Relaxed surfaces of Ag2CdSiTe2Se2 (C2)

Miller indices refer to the conventional cell with roughly a = 13.8 Å, b = 6.1 Å, c = 6.1 Å, beta = 115.6°. A slab's termination, or an adsorbate's site, needn't be the most stable one. Unless it was free, the lattice is the bulk crystal's, which may come from another functional.

A (100) slab (6 Ag, 3 Cd, 6 Se, 3 Si and 6 Te atoms), relaxed in r2SCAN+rVV10:
24
Lattice="5.9409 0 0 0 5.9726 0 0 0 32.6945" pbc="T T F"
Ag 0.11 0.113 8.278
Te 4.022 4.505 8.454
Se 1.948 1.67 8.711
Cd 5.939 3.07 10.04
Si 2.971 0.172 10.116
Se 4.438 1.308 11.466
Te 1.612 4.72 11.71
Ag 3.137 2.868 13.092
Ag 5.629 5.855 13.355
Te 1.182 1.724 14.746
Se 4.364 4.319 14.984
Cd 2.814 0.077 16.347
Si 5.784 3.152 16.347
Se 1.264 4.319 17.71
Te 4.446 1.724 17.949
Ag 5.939 5.855 19.339
Ag 2.491 2.868 19.602
Te 4.016 4.72 20.985
Se 1.19 1.308 21.229
Si 2.657 0.172 22.578
Cd 5.63 3.07 22.654
Se 3.68 1.67 23.984
Te 1.606 4.505 24.24
Ag 5.518 0.113 24.417

A (310) slab (8 Ag, 4 Cd, 8 Se, 4 Si and 8 Te atoms), relaxed in r2SCAN+rVV10 with the first 12 atoms held:
32
Lattice="5.9409 0 0 -2.814 10.84 0 0 0 27.2718" pbc="T T F"
Te 1.667 3.012 11.445
Ag 3.102 0.675 11.677
Te -1.667 9.694 12.244
Cd 0 7.475 12.608
Se 4.34 5.344 12.78
Ag -0.288 3.151 13.347
Se 4.415 0.951 13.925
Si 2.97 10.032 14.35
Te 1.667 7.948 14.807
Ag 3.102 5.612 15.04
Te 1.147 3.79 15.606
Cd 2.814 1.571 15.971
Se 1.666 1.969 7.33
Te -1.061 8.884 7.386
Si 2.589 0.197 8.155
Te 4.088 4.718 8.709
Ag -0.254 6.885 9.032
Cd -0.114 2.603 9.269
Se 4.422 0.22 9.449
Ag 3.375 8.932 9.664
Se 1.763 7.016 10.609
Si 2.982 5.097 10.932
Se -1.501 10.171 16.108
Se -1.44 6.032 17.24
Ag 0.295 8.243 17.206
Si -0.232 4.132 17.729
Ag 2.767 9.776 17.955
Te 4.663 1.835 18.145
Cd 2.396 6.602 18.781
Ag 2.582 2.938 19.22
Se 0.821 4.587 19.701
Te 1.125 8.812 19.76

A (201) slab (8 Ag, 4 Cd, 8 Se, 4 Si and 8 Te atoms), relaxed in r2SCAN+rVV10 with the first 12 atoms held:
32
Lattice="5.9726 0 0 -2.9863 10.6721 0 0 0 27.3432" pbc="T T F"
Cd 3.072 9.747 11.332
Te -1.272 7.493 11.651
Ag 2.901 5.454 12.067
Se 4.394 3.403 12.713
Si 3.179 1.512 13.031
Se 1.408 10.294 13.349
Ag -0.086 8.243 13.995
Te 1.714 6.203 14.41
Cd 0.086 3.949 14.729
Te 1.714 1.695 15.048
Ag 2.901 10.327 15.464
Se -1.579 8.276 16.11
Te -0.84 7.09 7.35
Te 4.957 2.748 7.583
Ag 3.162 8.587 8.106
Cd 3.531 4.937 8.401
Ag 3.331 1.478 9.184
Se 1.248 9.458 9.383
Si 0.254 7.387 9.61
Se 1.386 5.404 9.937
Ag -0.585 3.334 10.239
Te 1.529 1.477 11.108
Si 3.155 6.395 16.494
Se 4.283 4.406 16.756
Ag 2.49 2.511 17.602
Te 4.663 0.629 17.729
Cd 0.216 8.816 18.098
Ag 0.337 4.581 18.308
Te 1.974 6.724 18.685
Si 0.701 0.741 19.174
Se 1.297 2.735 19.903
Se -1.436 9.621 20.052

A (101) slab (10 Ag, 5 Cd, 10 Se, 5 Si and 10 Te atoms), relaxed in r2SCAN+rVV10:
40
Lattice="5.9726 0 0 0 16.8171 0 0 0 23.319" pbc="T T F"
Te 4.628 1.768 6.509
Se 4.239 10.415 6.9
Te 4.78 6.208 7.274
Se 4.681 14.047 7.423
Cd 3.332 3.797 7.769
Ag 3.71 16.446 7.834
Ag 3.237 8.297 8.053
Si 3.651 12.191 8.061
Ag 5.354 1.835 9.118
Ag 5.382 10.209 9.238
Se 1.162 4.063 9.312
Si 0.099 6.101 9.402
Te 1.659 12.054 9.515
Te 1.655 0.015 9.587
Se 1.186 8.13 9.567
Cd 0.133 14.523 9.672
Ag 2.749 3.702 11.305
Te 4.547 5.856 11.45
Se 4.376 1.665 11.585
Cd 2.899 8.174 11.659
Se 4.376 14.683 11.734
Si 3.08 16.582 11.659
Te 4.547 10.492 11.869
Ag 2.749 12.646 12.014
Cd 0.133 1.825 13.647
Te 1.655 16.332 13.732
Te 1.659 4.293 13.804
Se 1.186 8.218 13.752
Si 0.099 10.246 13.917
Se 1.162 12.285 14.007
Ag 5.382 6.139 14.081
Ag 5.354 14.513 14.201
Si 3.651 4.156 15.258
Ag 3.237 8.051 15.266
Cd 3.332 12.551 15.55
Ag 3.71 16.719 15.485
Se 4.681 2.301 15.896
Te 4.78 10.139 16.045
Se 4.239 5.932 16.419
Te 4.628 14.58 16.81

A (100) slab (8 Ag, 4 Cd, 8 Se, 4 Si and 8 Te atoms), relaxed in r2SCAN+rVV10 with the first 10 atoms held:
32
Lattice="5.9409 0 0 0 5.9726 0 0 0 38.7973" pbc="T T F"
Cd 2.814 0.086 16.347
Si 5.784 3.179 16.347
Se 1.213 4.394 17.689
Te 4.481 1.714 17.898
Ag 2.526 2.901 19.392
Ag 5.916 5.887 19.406
Te 3.961 4.701 20.899
Se 1.288 1.408 21.108
Si 2.658 0.193 22.45
Cd 5.628 3.072 22.45
Ag 0.106 0.141 8.286
Te 4.017 4.532 8.457
Se 1.945 1.698 8.714
Cd 5.935 3.099 10.042
Si 2.968 0.199 10.119
Se 4.444 1.327 11.467
Te 1.598 4.759 11.713
Ag 3.131 2.898 13.06
Ag 5.626 5.896 13.386
Te 1.201 1.763 14.748
Se 4.352 4.328 14.977
Se 4.09 1.342 23.82
Te 1.3 4.749 24.049
Ag 2.816 2.909 25.411
Ag 5.311 5.885 25.737
Te 0.903 1.773 27.085
Se 3.998 4.313 27.331
Si 5.474 3.185 28.679
Cd 2.507 0.113 28.755
Se 0.556 4.685 30.083
Te 4.425 1.546 30.341
Ag 2.395 3.127 30.512
